Relaxed structures: P-6m2 TaN(10-10) on I-42d ZnSiAs2(101)

8 cells of TaN(10-10) on 2 of ZnSiAs2(101), with [0001] along [010]; the film is strained by +4.5% and −2.9% in the plane and −0.4% along its normal. The learned potential PET-MAD placed the film on the substrate, for up to three pairs of terminations. DFT then relaxed up to 6 Å on each side of the interface, with the rest of the substrate held and the rest of the film rigid, and the same atoms of each slab alone.

The interface (40 As, 40 N, 20 Si, 40 Ta and 20 Zn atoms), relaxed in r2SCAN+rVV10:
160
Lattice="5.5918 0 0 0 12.2522 0 0 0 51.2" pbc="T T F"
As 1.811 1.494 6.673
Zn 0.092 0.059 7.189
Zn 0.426 3.081 7.906
As 1.569 5.228 8.076
As 4.024 11.009 8.164
Si 2.779 0.737 8.688
As 1.378 8.838 9.122
Si 0.317 6.821 9.209
As 4.142 2.592 9.366
Si 2.823 4.456 9.934
Si 5.558 10.576 9.953
As 1.399 0.14 10.543
As 4.135 6.328 10.579
Zn 0.024 2.031 11.225
Zn 2.725 8.251 11.158
As 1.479 3.9 11.818
As 4.254 10.025 11.839
Zn 0 5.745 12.45
Zn 2.796 11.871 12.45
As 4.194 1.502 13.135
As 1.398 7.628 13.135
Si 2.796 3.32 13.694
Si 0 9.446 13.694
As 4.123 5.171 14.316
As 1.327 11.297 14.316
Si 0 0.895 14.938
Si 2.796 7.021 14.938
As 1.398 2.713 15.497
As 4.194 8.84 15.497
Zn 0 4.596 16.181
Zn 2.796 10.722 16.181
As 4.264 0.321 16.803
As 1.468 6.447 16.803
Zn 2.796 2.171 17.425
Zn 0 8.297 17.425
As 4.194 4.054 18.11
As 1.398 10.18 18.11
Si 2.796 5.872 18.669
Si 0 11.998 18.669
As 1.327 1.597 19.291
As 4.123 7.723 19.291
Si 0 3.447 19.913
Si 2.796 9.573 19.913
As 1.398 5.266 20.472
As 4.194 11.392 20.472
Zn 2.796 1.022 21.157
Zn 0 7.148 21.157
As 4.264 2.873 21.779
As 1.468 8.999 21.779
Zn 2.796 4.723 22.401
Zn 0 10.849 22.401
As 1.398 0.48 23.085
As 4.194 6.606 23.085
Si 0 2.298 23.645
Si 2.796 8.424 23.645
As 1.327 4.149 24.267
As 4.123 10.275 24.267
Si 0 5.999 24.889
Si 2.796 12.125 24.889
As 4.194 1.691 25.448
As 1.398 7.817 25.448
Zn 2.813 3.577 26.097
Zn 0.012 9.714 26.12
As 4.275 5.413 26.752
As 1.477 11.557 26.752
Zn 2.833 7.279 27.347
Zn 5.535 1.086 27.438
As 1.341 3.023 28.002
As 4.209 9.168 28.019
Si 0.007 4.88 28.637
Si 2.809 10.998 28.622
As 1.361 6.711 29.202
Si 3.118 2.502 29.354
As 4.192 0.49 29.475
Si 0.1 8.649 29.794
As 1.233 10.65 30.357
As 4.413 4.031 30.524
Zn 3.132 6.07 30.686
As 4.397 7.891 31.531
Zn 2.799 9.613 31.791
N 0.264 0.326 33.836
N 3.067 0.327 33.816
N 0.273 3.379 33.834
N 3.069 3.371 33.812
N 3.046 6.407 33.804
N 3.028 9.567 33.785
N 0.287 6.408 33.864
N 0.283 9.54 33.853
Ta 4.483 7.955 34.304
Ta 1.67 1.859 34.414
Ta 4.464 1.853 34.413
Ta 1.669 4.894 34.425
Ta 4.466 4.891 34.408
Ta 1.658 7.959 34.445
Ta 1.652 11.076 34.438
Ta 4.471 11.077 34.43
N 0.276 7.975 36.149
N 3.073 7.981 36.127
N 0.272 1.854 36.157
N 3.067 1.854 36.152
N 0.27 4.907 36.162
N 3.07 4.91 36.153
N 0.269 11.048 36.165
N 3.069 11.043 36.156
Ta 1.67 0.326 36.989
Ta 4.465 0.324 36.986
Ta 1.67 3.38 36.986
Ta 4.466 3.383 36.984
Ta 1.672 6.447 36.984
Ta 4.466 6.449 36.974
Ta 1.671 9.507 36.986
Ta 4.466 9.504 36.975
N 0.272 0.321 38.673
N 3.068 0.321 38.673
N 0.272 3.384 38.673
N 3.068 3.384 38.673
N 0.272 6.447 38.673
N 3.068 6.447 38.673
N 0.272 9.51 38.673
N 3.068 9.51 38.673
Ta 1.67 1.852 39.506
Ta 4.466 1.852 39.506
Ta 1.67 4.915 39.506
Ta 4.466 4.915 39.506
Ta 1.67 7.978 39.506
Ta 4.466 7.978 39.506
Ta 1.67 11.041 39.506
Ta 4.466 11.041 39.506
N 0.27 1.851 41.191
N 3.066 1.851 41.191
N 0.27 4.915 41.191
N 3.066 4.915 41.191
N 0.27 7.978 41.191
N 3.066 7.978 41.191
N 0.27 11.041 41.191
N 3.066 11.041 41.191
Ta 1.672 0.321 42.029
Ta 4.468 0.321 42.029
Ta 1.672 3.384 42.029
Ta 4.468 3.384 42.029
Ta 1.672 6.447 42.029
Ta 4.468 6.447 42.029
Ta 1.672 9.511 42.029
Ta 4.468 9.511 42.029
N 0.272 0.325 43.726
N 3.068 0.325 43.726
N 0.272 3.388 43.726
N 3.068 3.388 43.726
N 0.272 6.451 43.726
N 3.068 6.451 43.726
N 0.272 9.514 43.726
N 3.068 9.514 43.726
Ta 1.672 1.855 44.522
Ta 4.468 1.855 44.522
Ta 1.672 4.918 44.522
Ta 4.468 4.918 44.522
Ta 1.672 7.981 44.522
Ta 4.468 7.981 44.522
Ta 1.672 11.044 44.522
Ta 4.468 11.044 44.522

The strained slab of P-6m2 TaN(10-10) alone (40 N and 40 Ta atoms), relaxed in r2SCAN+rVV10:
80
Lattice="5.5918 0 0 0 12.2522 0 0 0 24" pbc="T T F"
N 0.288 0.317 6.672
N 3.084 0.317 6.672
N 0.288 3.38 6.672
N 3.084 3.38 6.672
N 0.288 6.443 6.672
N 3.084 6.443 6.672
N 0.288 9.507 6.672
N 3.084 9.507 6.672
Ta 1.686 1.849 7.252
Ta 4.482 1.849 7.252
Ta 1.686 4.912 7.252
Ta 4.482 4.912 7.252
Ta 1.686 7.975 7.252
Ta 4.482 7.975 7.252
Ta 1.686 11.038 7.252
Ta 4.482 11.038 7.252
N 0.288 1.849 8.996
N 3.084 1.849 8.996
N 0.288 4.912 8.996
N 3.084 4.912 8.996
N 0.288 7.975 8.996
N 3.084 7.975 8.996
N 0.288 11.038 8.996
N 3.084 11.038 8.996
Ta 1.686 0.318 9.826
Ta 4.481 0.318 9.826
Ta 1.686 3.381 9.826
Ta 4.481 3.381 9.826
Ta 1.686 6.444 9.826
Ta 4.481 6.444 9.826
Ta 1.686 9.507 9.826
Ta 4.481 9.507 9.826
N 0.288 0.318 11.518
N 3.084 0.318 11.518
N 0.288 3.381 11.518
N 3.084 3.381 11.518
N 0.288 6.444 11.518
N 3.084 6.444 11.518
N 0.288 9.507 11.518
N 3.084 9.507 11.518
Ta 1.685 1.849 12.351
Ta 4.481 1.849 12.351
Ta 1.685 4.912 12.351
Ta 4.481 4.912 12.351
Ta 1.685 7.975 12.351
Ta 4.481 7.975 12.351
Ta 1.685 11.038 12.351
Ta 4.481 11.038 12.351
N 0.286 1.849 14.036
N 3.082 1.849 14.036
N 0.286 4.912 14.036
N 3.082 4.912 14.036
N 0.286 7.975 14.036
N 3.082 7.975 14.036
N 0.286 11.038 14.036
N 3.082 11.038 14.036
Ta 1.687 0.319 14.874
Ta 4.483 0.319 14.874
Ta 1.687 3.382 14.874
Ta 4.483 3.382 14.874
Ta 1.687 6.445 14.874
Ta 4.483 6.445 14.874
Ta 1.687 9.508 14.874
Ta 4.483 9.508 14.874
N 0.287 0.322 16.571
N 3.083 0.322 16.571
N 0.287 3.385 16.571
N 3.083 3.385 16.571
N 0.287 6.448 16.571
N 3.083 6.448 16.571
N 0.287 9.511 16.571
N 3.083 9.511 16.571
Ta 1.687 1.852 17.367
Ta 4.483 1.852 17.367
Ta 1.687 4.915 17.367
Ta 4.483 4.915 17.367
Ta 1.687 7.978 17.367
Ta 4.483 7.978 17.367
Ta 1.687 11.041 17.367
Ta 4.483 11.041 17.367
